Relaxed structures from a DFT study of Zn on Al's site in Al2O3 (R-3c)

They can include metastable forms, forms that only their symmetry keeps from distorting, and reference structures, such as a clean host or a free molecule. Many lattices were held, and may come from another functional. Learned potentials proposed many of the starting structures, and made any amorphous part.

A supercell with the defect (75 Al, 114 O and 1 Zn atoms, charge +1, net moment 2 μB), relaxed in HSE06:
190
Lattice="4.7596 10.9917 -4.3321 7.1393 -9.6178 -4.3321 -11.8989 -1.374 -4.3321" pbc="T T T"
Al 0.007 0.006 -11.059
Al -0.005 -2.752 -10.568
Al -2.374 1.372 -10.568
Al 2.378 1.377 -10.589
O -3.11 -5.381 -9.75
O 1.648 -2.857 -9.751
O 1.456 -0.003 -9.75
O -3.109 2.856 -9.751
O -0.924 -4.124 -9.74
O -3.107 -2.86 -9.744
O -0.73 -1.261 -9.744
O 4.028 -1.262 -9.748
O -3.302 -0.001 -9.744
O 6.212 0.001 -9.744
O -0.726 1.262 -9.741
O 4.029 1.261 -9.747
O 1.65 2.86 -9.747
O -0.924 4.122 -9.748
O -3.11 5.38 -9.749
Al -4.76 -5.493 -8.905
Al 0.003 -5.497 -8.904
Al -2.38 -1.374 -8.896
Al 2.378 -1.375 -8.905
Al 7.084 -1.37 -8.877
Al -4.757 2.747 -8.905
Al 4.756 2.749 -8.903
Al 0 2.751 -8.904
Al -2.389 6.865 -8.908
Al -4.743 -8.235 -8.421
Al -2.379 -4.123 -8.416
Al 2.38 -4.122 -8.423
Al -4.761 0 -8.417
Al 0.001 0.001 -8.416
Al 4.743 0.009 -8.421
Al 9.519 0 -8.353
Al -2.38 4.122 -8.423
Al 2.378 4.111 -8.428
Al -4.757 8.245 -8.431
O -3.837 -9.617 -7.58
O -6.402 -8.353 -7.577
O -1.654 -8.356 -7.582
O -4.027 -6.753 -7.581
O 0.731 -6.759 -7.583
O -6.215 -5.495 -7.583
O -1.456 -5.498 -7.581
O 3.305 -5.495 -7.582
O -4.03 -4.231 -7.578
O 0.731 -4.235 -7.583
O 5.491 -4.225 -7.584
O -6.413 -2.637 -7.583
O -1.653 -2.635 -7.576
O 3.107 -2.635 -7.582
O 7.875 -2.627 -7.595
O -3.836 -1.373 -7.576
O 0.92 -1.375 -7.578
O 5.676 -1.368 -7.577
O 10.446 -1.381 -7.567
O -6.413 -0.112 -7.581
O -1.651 -0.114 -7.576
O 3.102 -0.112 -7.581
O 7.86 -0.113 -7.567
O -4.029 1.484 -7.578
O 0.73 1.488 -7.581
O 5.487 1.485 -7.58
O 10.251 1.493 -7.567
O -6.214 2.742 -7.581
O 3.304 2.746 -7.582
O 8.066 2.737 -7.595
O -1.457 2.75 -7.583
O -4.031 4.008 -7.583
O 0.728 4.012 -7.583
O 5.493 4.004 -7.583
O -6.413 5.599 -7.577
O -1.654 5.609 -7.582
O 3.116 5.59 -7.582
O -3.845 6.868 -7.584
O 0.931 6.876 -7.572
O -6.422 8.133 -7.595
O -1.663 8.126 -7.585
O -4.038 9.728 -7.583
Al -7.137 -6.867 -6.737
Al -2.378 -6.869 -6.739
Al 2.382 -6.867 -6.743
Al 0 -2.752 -6.744
Al 9.522 -2.757 -6.727
Al -4.763 -2.746 -6.744
Al 4.756 -2.747 -6.737
Al -7.14 1.372 -6.74
Al -2.376 1.376 -6.744
Al 2.378 1.375 -6.739
Al 7.13 1.376 -6.727
Al -4.758 5.492 -6.737
Al -0.004 5.496 -6.743
Al 4.775 5.486 -6.741
Al -2.395 9.609 -6.741
Al 2.332 -9.612 -6.278
Al -4.761 -5.497 -6.26
Al 0.004 -5.501 -6.261
Al 4.762 -5.49 -6.262
Al -7.146 -1.374 -6.261
Al -2.38 -1.374 -6.252
Al 2.382 -1.375 -6.259
Al -9.516 2.748 -6.257
Al 4.758 2.745 -6.257
Al -4.76 2.75 -6.26
Al 0.003 2.754 -6.261
Al 2.399 6.826 -6.278
Al -2.386 6.869 -6.262
Al 7.143 6.865 -6.262
Al 7.139 -1.368 -6.237
O 1.649 -8.132 -5.417
O 6.414 -8.128 -5.412
O -0.922 -6.871 -5.417
O 3.844 -6.871 -5.416
O -3.11 -5.61 -5.416
O 1.657 -5.611 -5.418
O 6.413 -5.606 -5.416
O -5.491 -4.012 -5.414
O -0.724 -4.014 -5.424
O 4.035 -4.009 -5.417
O -8.068 -2.751 -5.418
O -3.302 -2.744 -5.401
O 1.461 -2.749 -5.414
O 6.221 -2.747 -5.419
O -10.246 -1.484 -5.417
O -5.494 -1.488 -5.424
O -0.732 -1.488 -5.4
O 4.032 -1.487 -5.416
O -7.869 0.113 -5.417
O -3.105 0.11 -5.401
O 1.654 0.112 -5.416
O 6.41 0.114 -5.408
O -10.441 1.376 -5.415
O -5.683 1.377 -5.416
O -0.921 1.38 -5.423
O 3.837 1.373 -5.415
O -7.867 2.637 -5.415
O -3.109 2.639 -5.414
O 1.653 2.637 -5.416
O 6.414 2.636 -5.418
O -5.487 4.235 -5.417
O -0.728 4.24 -5.418
O 4.033 4.232 -5.415
O -3.305 5.499 -5.417
O 1.458 5.494 -5.417
O 6.218 5.493 -5.416
O -0.731 6.764 -5.416
O 4.033 6.753 -5.411
O 6.406 8.351 -5.416
O 3.978 -9.724 -5.334
O 1.673 8.307 -5.335
O 3.869 9.661 -5.334
Al -2.378 -4.134 -4.595
Al 2.389 -4.127 -4.576
Al -9.516 0.002 -4.571
Al -4.771 0.005 -4.595
Al 0.01 0.007 -4.595
Al 4.757 -0.002 -4.572
Al -2.379 4.132 -4.576
Al 2.381 4.118 -4.571
Al 4.791 -8.197 -4.545
Al 4.785 8.194 -4.545
Al 2.378 -6.868 -4.099
Al -4.779 -2.772 -4.106
Al 0.03 -2.753 -4.105
Al 4.759 -2.748 -4.091
Al -7.148 1.38 -4.096
Al -2.39 1.402 -4.105
Al 2.39 1.378 -4.095
Al 0 5.493 -4.098
Al 4.76 5.477 -4.089
O 3.114 -5.39 -3.252
O 0.933 -4.13 -3.253
O 3.108 -2.863 -3.25
O 3.3 -0.002 -3.251
O -1.649 2.873 -3.252
O 0.925 4.129 -3.251
O -1.601 -2.946 -3.248
O -4.131 -1.262 -3.248
O 0.719 -1.258 -3.239
O -6.236 0.002 -3.25
O -1.407 0.086 -3.248
O -4.029 1.252 -3.24
O 0.74 1.277 -3.25
O 3.11 2.862 -3.249
O 3.11 5.383 -3.248
Zn -2.38 -1.374 -2.453
Al 2.382 -1.378 -2.411
Al 0.001 2.765 -2.409
Al 0.029 0.038 -1.946
